Relaxed structures: P4/mmm Sr2Nb5O9(001) on Cmcm TaB(010)

5 cells of Sr2Nb5O9(001) on 8 of TaB(010), with [2-10] along [101]; the film is strained by +0.0% and −3.8% in the plane and +1.2% along its normal. The learned potential PET-MAD placed the film on the substrate, for up to three pairs of terminations. DFT then relaxed up to 6 Å on each side of the interface, with the rest of the substrate held and the rest of the film rigid, and the same atoms of each slab alone.

The interface (48 B, 25 Nb, 45 O, 10 Sr and 48 Ta atoms), relaxed in r2SCAN+rVV10:
176
Lattice="6.3006 6.5457 0 -6.3006 6.5457 0 0 0 38.4" pbc="T T F"
Ta -2.365 3.272 7.42
Ta 0.785 3.272 7.42
Ta -5.516 6.545 7.42
Ta -2.365 6.545 7.42
Ta 0.785 6.545 7.42
Ta 3.935 6.545 7.42
Ta -2.365 9.818 7.42
Ta 0.785 9.818 7.42
B -0.789 1.633 8.177
B -3.939 4.906 8.177
B -0.789 4.906 8.177
B 2.361 4.906 8.177
B -3.939 8.179 8.177
B -0.789 8.179 8.177
B 2.361 8.179 8.177
B -0.789 11.451 8.177
B 0.786 1.635 9.155
B -2.364 4.908 9.155
B 0.786 4.908 9.155
B 3.937 4.908 9.155
B -2.364 8.181 9.155
B 0.786 8.181 9.155
B 3.937 8.181 9.155
B 0.786 11.453 9.155
Ta -0.787 3.271 9.914
Ta 2.364 3.271 9.914
Ta -3.937 6.544 9.914
Ta -0.787 6.544 9.914
Ta 2.364 6.544 9.914
Ta 5.514 6.544 9.914
Ta -0.787 9.816 9.914
Ta 2.364 9.816 9.914
Ta 0.788 1.637 11.72
Ta -2.362 4.91 11.72
Ta 0.788 4.91 11.72
Ta 3.938 4.91 11.72
Ta -2.362 8.183 11.72
Ta 0.788 8.183 11.72
Ta 3.938 8.183 11.72
Ta 0.788 11.456 11.72
B -0.788 3.273 12.448
B 2.363 3.273 12.448
B -3.938 6.546 12.448
B -0.788 6.546 12.448
B 2.363 6.546 12.448
B 5.513 6.546 12.448
B -0.788 9.819 12.448
B 2.363 9.819 12.448
B -2.363 3.273 13.493
B 0.788 3.273 13.493
B -5.513 6.546 13.493
B -2.363 6.546 13.493
B 0.788 6.546 13.493
B 3.938 6.546 13.493
B -2.363 9.819 13.493
B 0.788 9.819 13.493
Ta -0.789 1.637 14.226
Ta -3.94 4.906 14.229
Ta -0.785 4.913 14.229
Ta 2.362 4.915 14.224
Ta -3.937 8.182 14.226
Ta -0.784 8.183 14.233
Ta 2.36 8.182 14.233
Ta -0.787 11.45 14.224
Ta -2.372 3.277 16.05
Ta -2.353 6.542 16.049
Ta 0.781 3.285 16.054
Ta -5.507 6.535 16.054
Ta 3.943 6.543 16.051
Ta 0.804 6.562 16.084
Ta -2.367 9.823 16.051
Ta 0.771 9.803 16.083
B -0.789 1.611 16.79
B -3.933 4.913 16.815
B -0.792 4.906 16.817
B 2.368 4.941 16.81
B -3.936 8.208 16.787
B -0.793 11.425 16.809
B -0.786 8.159 16.861
B 2.361 8.207 16.861
B 0.787 1.637 17.804
B -2.362 4.909 17.792
B 0.79 4.942 17.808
B 3.938 4.91 17.794
B -2.335 8.182 17.797
B 3.91 8.184 17.797
B 0.785 11.423 17.806
B 0.788 8.183 17.957
Ta -0.849 3.205 18.541
Ta 2.285 3.304 18.541
Ta 5.59 6.515 18.543
Ta -3.876 6.613 18.535
Ta 2.468 6.614 18.637
Ta -0.894 9.753 18.636
Ta -0.731 6.445 18.664
Ta 2.305 9.923 18.663
Nb 0.786 8.188 20.432
O -1.16 2.377 20.784
O 1.483 3.641 20.769
O -0.15 6.367 20.768
O 2.512 7.186 20.794
O -3.568 7.457 20.785
O -0.94 9.191 20.794
O 1.723 10.01 20.767
O 0.087 12.735 20.769
Nb -0.452 4.341 20.921
Nb -4.278 5.492 20.917
Nb 4.49 6.904 20.922
Nb -2.917 9.479 20.925
O -2.364 4.917 21.036
O 3.937 4.917 21.049
O 0.786 1.644 22.945
Nb -1.111 2.302 22.916
Nb 1.418 3.605 22.924
Nb -3.617 7.531 22.913
Nb 0.154 12.774 22.924
Nb -2.364 4.917 23.03
Nb 3.937 4.917 23.04
O 2.032 5.563 23.026
Nb 0.135 6.211 22.985
O -1.732 6.894 23.026
Nb 2.634 7.524 22.966
Nb -1.062 8.855 22.965
O 3.304 9.485 23.027
Nb 1.437 10.168 22.984
O -0.46 10.816 23.025
Nb -0.473 4.256 24.971
Nb -4.256 5.576 24.971
Nb 4.564 6.882 24.969
Nb 0.786 8.189 24.973
Nb -2.992 9.495 24.969
O -1.103 2.293 25.101
O 1.411 3.592 25.097
O 0.159 6.228 25.133
O -3.626 7.539 25.101
O 2.672 7.539 25.123
O -1.1 8.841 25.123
O 1.413 10.15 25.133
O 0.162 12.788 25.097
O -2.364 4.918 25.196
O 3.936 4.916 25.204
Sr 0.787 1.65 26.887
Sr 2.047 5.578 26.887
Sr -1.733 6.887 26.887
Sr 3.307 9.505 26.887
Sr -0.473 10.814 26.887
O -0.475 4.256 27.099
O -4.256 5.565 27.099
O 4.565 6.874 27.099
O 0.785 8.183 27.099
O -2.996 9.492 27.099
O -1.103 2.297 29.076
O 1.419 3.612 29.074
Nb -0.473 4.265 29.066
O -2.362 4.921 29.074
O 3.937 4.916 29.076
Nb -4.253 5.574 29.066
O 0.157 6.225 29.076
Nb 4.568 6.884 29.066
O -3.624 7.534 29.076
O 2.679 7.54 29.074
Nb 0.787 8.193 29.066
O -1.101 8.849 29.074
Nb -2.993 9.502 29.066
O 1.417 10.152 29.076
O 0.159 12.776 29.074
Sr 0.79 1.658 30.766
Sr 2.05 5.586 30.766
Sr -1.731 6.895 30.766
Sr 3.31 9.513 30.766
Sr -0.471 10.822 30.766
O -0.479 4.24 31.046
O -4.259 5.55 31.046
O 4.561 6.859 31.046
O 0.781 8.168 31.046
O -2.999 9.477 31.046

The strained slab of P4/mmm Sr2Nb5O9(001) alone (25 Nb, 45 O and 10 Sr atoms), relaxed in r2SCAN+rVV10:
80
Lattice="6.3006 6.5457 0 -6.3006 6.5457 0 0 0 24" pbc="T T F"
O -1.105 2.306 6.934
O 1.416 3.614 6.921
O -2.365 4.923 6.922
O 3.936 4.924 6.934
O 0.157 6.233 6.934
O -3.625 7.542 6.934
O 2.676 7.542 6.921
O -1.104 8.851 6.922
O 1.416 10.16 6.934
O 0.156 12.778 6.922
Nb -0.474 4.269 7.018
Nb -4.255 5.578 7.018
Nb 4.566 6.887 7.018
Nb 0.786 8.196 7.018
Nb -2.994 9.505 7.018
Nb -1.105 2.304 8.988
Nb 1.416 3.614 8.997
Nb -2.364 4.923 8.997
Nb 3.936 4.922 8.988
Nb 0.155 6.232 8.988
Nb -3.625 7.54 8.988
Nb 2.677 7.541 8.997
Nb -1.104 8.85 8.997
Nb 1.416 10.16 8.988
Nb 0.156 12.778 8.997
O 0.785 1.651 9.12
O 2.046 5.578 9.12
O -1.735 6.887 9.121
O 3.306 9.505 9.12
O -0.475 10.814 9.12
Nb -0.475 4.269 11.06
Nb -4.255 5.578 11.06
Nb 4.565 6.887 11.06
Nb 0.785 8.196 11.06
Nb -2.995 9.505 11.06
O -1.105 2.305 11.188
O 1.415 3.615 11.178
O -2.365 4.924 11.178
O 3.935 4.923 11.188
O 0.155 6.232 11.188
O -3.625 7.541 11.188
O 2.676 7.542 11.178
O -1.105 8.851 11.178
O 1.415 10.16 11.188
O 0.155 12.779 11.178
Sr 0.786 1.657 12.944
Sr 2.046 5.584 12.944
Sr -1.734 6.893 12.944
Sr 3.306 9.511 12.944
Sr -0.474 10.821 12.944
O -0.476 4.262 13.156
O -4.256 5.571 13.156
O 4.564 6.88 13.156
O 0.784 8.19 13.156
O -2.996 9.499 13.156
O -1.104 2.304 15.133
O 1.418 3.619 15.131
Nb -0.473 4.272 15.123
O -2.362 4.928 15.131
O 3.937 4.922 15.133
Nb -4.253 5.581 15.123
O 0.156 6.231 15.133
Nb 4.567 6.89 15.123
O -3.624 7.54 15.133
O 2.678 7.546 15.131
Nb 0.787 8.199 15.123
O -1.102 8.855 15.131
Nb -2.993 9.508 15.123
O 1.416 10.159 15.133
O 0.158 12.783 15.131
Sr 0.789 1.665 16.823
Sr 2.049 5.592 16.823
Sr -1.731 6.901 16.823
Sr 3.309 9.52 16.823
Sr -0.471 10.829 16.823
O -0.48 4.247 17.103
O -4.26 5.556 17.103
O 4.561 6.865 17.103
O 0.781 8.174 17.103
O -3 9.483 17.103

The interface (48 B, 25 Nb, 45 O, 10 Sr and 48 Ta atoms), relaxed in r2SCAN+rVV10:
176
Lattice="6.3006 6.5457 0 -6.3006 6.5457 0 0 0 38.4" pbc="T T F"
B -2.359 3.272 7.168
B 0.791 3.272 7.168
B -5.51 6.545 7.168
B -2.359 6.545 7.168
B 0.791 6.545 7.168
B 3.941 6.545 7.168
B -2.36 9.818 7.168
B 0.791 9.818 7.168
Ta -0.784 1.635 7.543
Ta -3.935 4.908 7.543
Ta -0.784 4.908 7.543
Ta 2.366 4.908 7.543
Ta -3.935 8.181 7.543
Ta -0.784 8.181 7.543
Ta 2.366 8.181 7.543
Ta -0.784 11.454 7.543
Ta -2.362 3.272 9.447
Ta 0.788 3.272 9.447
Ta -5.512 6.545 9.447
Ta -2.362 6.545 9.447
Ta 0.788 6.545 9.447
Ta 3.939 6.545 9.447
Ta -2.362 9.817 9.447
Ta 0.788 9.817 9.447
B -0.788 1.635 10.125
B -3.938 4.908 10.125
B -0.788 4.908 10.125
B 2.363 4.908 10.125
B -3.938 8.181 10.125
B -0.788 8.181 10.125
B 2.363 8.181 10.125
B -0.788 11.454 10.125
B 0.787 1.636 11.208
B -2.363 4.909 11.208
B 0.787 4.909 11.208
B 3.938 4.909 11.208
B -2.363 8.182 11.208
B 0.787 8.182 11.208
B 3.938 8.182 11.208
B 0.787 11.455 11.208
Ta -0.788 3.273 11.927
Ta 2.363 3.273 11.927
Ta -3.938 6.546 11.927
Ta -0.788 6.546 11.927
Ta 2.363 6.546 11.927
Ta 5.513 6.546 11.927
Ta -0.788 9.819 11.927
Ta 2.363 9.819 11.927
Ta 0.79 1.638 13.726
Ta -2.364 4.919 13.731
Ta 0.793 4.909 13.731
Ta 3.943 4.908 13.742
Ta -2.367 8.185 13.74
Ta 0.785 8.182 13.729
Ta 3.941 8.173 13.732
Ta 0.787 11.456 13.726
B -0.788 3.271 14.454
B 2.367 3.276 14.481
B 2.362 6.538 14.456
B 5.522 6.544 14.464
B -3.944 6.551 14.462
B -0.785 6.555 14.454
B -0.79 9.818 14.478
B 2.366 9.819 14.453
B -2.36 3.273 15.521
B -5.511 6.547 15.526
B 0.79 6.548 15.537
B 0.8 3.277 15.57
B 3.95 6.544 15.56
B -2.37 6.55 15.555
B -2.361 9.82 15.59
B 0.778 9.814 15.568
Ta -0.765 1.64 16.239
Ta -3.957 4.904 16.231
Ta -0.786 4.929 16.217
Ta 2.367 8.165 16.221
Ta 2.376 4.929 16.272
Ta -3.939 8.181 16.274
Ta -0.796 8.166 16.267
Ta -0.782 11.458 16.273
Ta -2.359 3.273 18.015
Ta 0.773 3.349 18.098
Ta -2.416 6.502 18.07
Ta 3.994 6.59 18.082
Ta 0.819 9.752 18.094
Ta -2.36 9.819 18.153
Ta 0.784 6.546 18.432
Ta -5.51 6.535 18.48
B -0.773 1.693 18.648
B -3.923 4.857 18.62
B -0.83 4.905 18.589
B 2.412 4.956 18.609
B -0.825 8.146 18.599
B -3.972 8.215 18.595
B 2.404 8.192 18.588
B -0.765 11.417 18.584
Nb -2.426 3.24 20.608
Nb 1.324 1.949 20.659
Nb 2.634 5.796 20.748
Nb -1.188 7.249 20.678
Nb 0.114 11.091 20.662
O -5.547 6.507 20.799
O 0.727 6.544 20.798
O 1.992 3.849 21.128
O 4.508 5.173 21.137
O -0.564 9.204 21.14
O -0.542 2.667 21.191
O -1.856 5.212 21.162
O 3.335 7.825 21.156
O -3.046 7.884 21.164
O 1.995 10.366 21.176
Nb 0.735 6.521 23.006
O 0.098 4.566 23.098
Nb -1.798 5.221 23.132
Nb 4.529 5.208 23.143
O -3.691 5.871 23.088
Nb -5.568 6.523 23.067
O 5.152 7.172 23.091
Nb 3.255 7.819 23.134
O 1.358 8.478 23.086
Nb -0.526 2.598 23.17
Nb 1.993 3.929 23.153
Nb -3.071 7.836 23.155
Nb -0.535 9.127 23.159
O -2.423 9.796 23.164
Nb 1.988 10.444 23.158
Nb 1.358 1.941 25.13
Nb -2.421 3.25 25.136
Nb 2.62 5.876 25.12
Nb -1.162 7.169 25.123
Nb 0.104 11.101 25.128
O -5.569 6.522 25.247
O 0.73 6.525 25.211
O 1.983 3.913 25.341
O -1.786 5.214 25.345
O 4.514 5.219 25.339
O 3.248 7.828 25.342
O -0.523 9.132 25.347
O -0.529 2.593 25.36
O -3.051 7.831 25.351
O 1.99 10.454 25.355
Sr 0.101 4.565 27.064
Sr -3.679 5.874 27.064
Sr 5.142 7.183 27.064
Sr 1.361 8.492 27.064
Sr -2.419 9.801 27.064
O 1.359 1.934 27.276
O -2.421 3.243 27.276
O 2.619 5.861 27.276
O -1.161 7.17 27.276
O 0.099 11.098 27.276
Nb 1.362 1.943 29.243
Nb -2.418 3.253 29.243
Nb 2.622 5.871 29.243
Nb -1.158 7.18 29.243
Nb 0.102 11.107 29.243
O -0.527 2.6 29.251
O 1.991 3.903 29.253
O -1.789 5.212 29.253
O 4.514 5.218 29.251
O -5.569 6.521 29.253
O 0.733 6.527 29.251
O -3.047 7.836 29.251
O 3.252 7.83 29.253
O -0.529 9.14 29.253
O 1.993 10.455 29.251
Sr 0.104 4.573 30.943
Sr -3.676 5.882 30.943
Sr 5.145 7.191 30.943
Sr 1.364 8.5 30.943
Sr -2.416 9.81 30.943
O 1.356 1.919 31.223
O -2.425 3.228 31.223
O 2.616 5.846 31.223
O -1.165 7.155 31.223
O 0.096 11.083 31.223

The interface (48 B, 25 Nb, 45 O, 10 Sr and 48 Ta atoms), relaxed in r2SCAN+rVV10:
176
Lattice="6.3006 6.5457 0 -6.3006 6.5457 0 0 0 38.4" pbc="T T F"
B -2.359 3.272 6.987
B 0.791 3.272 6.987
B -5.51 6.545 6.987
B -2.359 6.545 6.987
B 0.791 6.545 6.987
B 3.941 6.545 6.987
B -2.36 9.818 6.987
B 0.791 9.818 6.987
Ta -0.784 1.635 7.362
Ta -3.935 4.908 7.362
Ta -0.784 4.908 7.362
Ta 2.366 4.908 7.362
Ta -3.935 8.181 7.362
Ta -0.784 8.181 7.362
Ta 2.366 8.181 7.362
Ta -0.784 11.454 7.362
Ta -2.362 3.272 9.266
Ta 0.788 3.272 9.266
Ta -5.512 6.545 9.266
Ta -2.362 6.545 9.266
Ta 0.788 6.545 9.266
Ta 3.939 6.545 9.266
Ta -2.362 9.817 9.266
Ta 0.788 9.817 9.266
B -0.788 1.635 9.944
B -3.938 4.908 9.944
B -0.788 4.908 9.944
B 2.363 4.908 9.944
B -3.938 8.181 9.944
B -0.788 8.181 9.944
B 2.363 8.181 9.944
B -0.788 11.454 9.944
B 0.787 1.636 11.027
B -2.363 4.909 11.027
B 0.787 4.909 11.027
B 3.938 4.909 11.027
B -2.363 8.182 11.027
B 0.787 8.182 11.027
B 3.938 8.182 11.027
B 0.787 11.455 11.027
Ta -0.788 3.273 11.746
Ta 2.363 3.273 11.746
Ta -3.938 6.546 11.746
Ta -0.788 6.546 11.746
Ta 2.363 6.546 11.746
Ta 5.513 6.546 11.746
Ta -0.788 9.819 11.746
Ta 2.363 9.819 11.746
Ta 0.789 1.635 13.544
Ta -2.365 4.91 13.544
Ta 0.79 4.91 13.544
Ta 3.939 4.909 13.545
Ta -2.364 8.185 13.546
Ta 0.787 8.184 13.546
Ta 3.939 8.181 13.545
Ta 0.786 11.455 13.546
B -0.785 3.27 14.258
B 2.364 3.273 14.268
B -3.94 6.548 14.267
B -0.788 6.55 14.258
B 2.365 6.546 14.264
B 5.514 6.543 14.268
B -0.788 9.822 14.268
B 2.361 9.818 14.263
B -2.361 3.27 15.38
B 0.792 3.273 15.384
B -5.511 6.544 15.392
B -2.366 6.549 15.383
B 0.789 6.55 15.384
B 3.942 6.544 15.394
B -2.363 9.822 15.396
B 0.786 9.818 15.394
Ta -0.78 1.632 16.044
Ta -3.938 4.904 16.044
Ta -0.787 4.912 16.027
Ta 2.365 4.917 16.048
Ta -0.792 8.186 16.046
Ta 2.365 8.181 16.047
Ta -3.94 8.187 16.057
Ta -0.785 11.453 16.059
Ta -2.35 3.264 17.884
Ta 0.788 3.293 17.91
Ta -2.371 6.543 17.895
Ta 0.78 6.56 17.907
Ta -5.498 6.529 17.957
Ta 3.956 6.553 17.978
Ta -2.379 9.832 18
Ta 0.786 9.801 17.969
B -0.762 1.656 18.394
B -3.913 4.88 18.397
B -0.801 4.922 18.377
B 2.342 4.936 18.383
B -3.947 8.18 18.424
B -0.81 8.172 18.392
B 2.376 8.179 18.41
B -0.777 11.45 18.387
Sr 0.593 1.921 21.188
Sr 2.074 5.771 21.23
Sr -1.78 7.604 21.233
Sr 3.036 9.922 21.227
Sr -0.606 11.26 21.221
O -0.098 4.404 21.291
O -4.77 6.029 21.316
O 4.601 7.035 21.324
O 0.624 8.994 21.292
O -2.916 10.016 21.326
O -2.436 5.354 22.816
O 0.075 6.665 23.025
O 2.585 7.934 23.037
Nb -0.555 4.683 23.073
Nb -4.334 6 23.15
O -3.716 7.97 23.111
O -1.218 2.709 23.166
Nb 3.215 3.374 23.234
Nb 4.486 7.295 23.197
Nb 0.712 8.61 23.156
O -1.185 9.23 23.339
O 1.37 4.042 23.433
O 3.856 5.324 23.374
O 1.397 10.583 23.366
O 0.074 0.131 23.502
O -0.659 4.755 25.101
O -4.14 6.029 25.146
O 0.772 8.524 25.15
Sr 0.715 2.07 25.204
Sr 1.963 6.002 25.228
O 4.349 7.391 25.182
O -3.031 9.812 25.205
Sr -0.541 11.214 25.19
Sr -3.059 3.373 25.254
Sr -1.8 7.316 25.267
O 0.089 0.104 27.115
O -1.17 2.72 27.117
O 1.349 4.031 27.115
O -2.432 5.34 27.115
O 3.87 5.338 27.117
O 0.09 6.647 27.117
O -3.69 7.956 27.117
O 2.609 7.958 27.115
O -1.171 9.268 27.115
O 1.35 10.575 27.117
Nb 3.24 3.376 27.248
Nb -0.54 4.686 27.248
Nb -4.32 5.995 27.248
Nb 4.5 7.304 27.248
Nb 0.72 8.613 27.248
O 0.72 2.064 29.163
O -3.06 3.373 29.163
O 1.98 5.992 29.163
O -1.8 7.301 29.163
O -0.54 11.228 29.163
Nb 0.092 0.1 29.307
Nb -1.172 2.714 29.322
Nb 1.352 4.028 29.307
Nb -2.429 5.337 29.307
Nb 3.868 5.333 29.322
Nb 0.088 6.642 29.322
Nb -3.692 7.951 29.322
Nb 2.612 7.955 29.307
Nb -1.168 9.264 29.307
Nb 1.348 10.569 29.322
Nb 3.243 3.381 31.279
Nb -0.538 4.69 31.279
Nb -4.318 6 31.279
Nb 4.503 7.309 31.279
Nb 0.722 8.618 31.279
O 0.089 0.099 31.407
O -1.172 2.722 31.383
O 1.349 4.027 31.407
O -2.432 5.336 31.407
O 3.868 5.34 31.383
O 0.088 6.649 31.383
O -3.692 7.959 31.383
O 2.609 7.954 31.407
O -1.171 9.263 31.407
O 1.348 10.577 31.383

The strained slab of P4/mmm Sr2Nb5O9(001) alone (25 Nb, 45 O and 10 Sr atoms), relaxed in r2SCAN+rVV10:
80
Lattice="6.3006 6.5457 0 -6.3006 6.5457 0 0 0 24" pbc="T T F"
O -0.703 4.954 6.948
O -4.114 6.103 6.949
O 4.42 7.026 6.908
O 0.602 8.435 6.955
O -2.915 9.785 6.956
Sr -3.009 3.589 7.133
Sr 1.945 6.142 7.143
Sr -1.766 7.329 7.144
Sr -0.682 11.244 7.147
Sr 0.891 1.984 7.152
O -1.129 2.721 8.692
O 1.364 4.048 8.714
O 0.107 0.116 8.799
Nb 4.513 7.333 8.839
O 2.639 8.027 8.829
O 1.337 10.601 8.759
Nb 3.247 3.396 8.919
Nb -0.515 4.702 8.882
Nb -4.311 6.002 8.913
Nb 0.733 8.647 8.899
O -2.43 5.316 9.046
O 3.853 5.341 8.956
O 0.122 6.655 9.038
O -3.681 7.967 8.984
O -1.153 9.298 9.005
O -0.473 4.57 10.849
O 4.535 7.351 10.823
O 3.175 3.398 10.876
O -4.393 5.966 10.869
O 0.8 8.674 10.866
Sr -1.784 7.309 11.049
Sr 0.732 2.062 11.108
Sr -3.043 3.375 11.095
Sr 1.993 5.998 11.077
Sr -0.537 11.23 11.086
O -1.159 2.716 12.831
O 1.36 4.027 12.829
O -2.421 5.337 12.829
O 3.881 5.335 12.831
O -6.201 6.646 12.829
O 0.101 6.644 12.831
O -3.679 7.953 12.831
O 2.62 7.955 12.829
O -1.161 9.264 12.829
O 1.361 10.571 12.831
Nb -0.529 4.682 12.962
Nb -4.309 5.991 12.962
Nb 4.511 7.3 12.962
Nb 0.731 8.609 12.962
Nb -3.049 9.918 12.962
O 0.731 2.061 14.877
O -3.049 3.37 14.877
O 1.991 5.988 14.877
O -1.789 7.297 14.877
O -0.529 11.225 14.877
Nb -1.161 2.711 15.036
Nb 1.363 4.024 15.022
Nb -2.418 5.333 15.022
Nb 3.879 5.329 15.036
Nb -6.198 6.642 15.022
Nb 0.099 6.638 15.036
Nb -3.681 7.947 15.036
Nb 2.623 7.951 15.022
Nb -1.157 9.261 15.022
Nb 1.359 10.566 15.036
Nb -0.527 4.687 16.994
Nb -4.307 5.996 16.994
Nb 4.514 7.305 16.994
Nb 0.733 8.614 16.994
Nb -3.047 9.923 16.994
O -1.161 2.718 17.098
O 1.359 4.023 17.122
O -2.421 5.332 17.122
O 3.879 5.337 17.098
O -6.201 6.641 17.122
O 0.099 6.646 17.098
O -3.682 7.955 17.098
O 2.62 7.951 17.122
O -1.161 9.26 17.122
O 1.359 10.573 17.098
